Relaxed crystal structures

CoCu (P4/mmm), relaxed in r2SCAN:
{"group": "P4/mmm", "cell": {"a": 2.434, "c": 3.797}, "sites": [["Co", "1a", 0, 0, 0], ["Cu", "1d", 0.5, 0.5, 0.5]]}
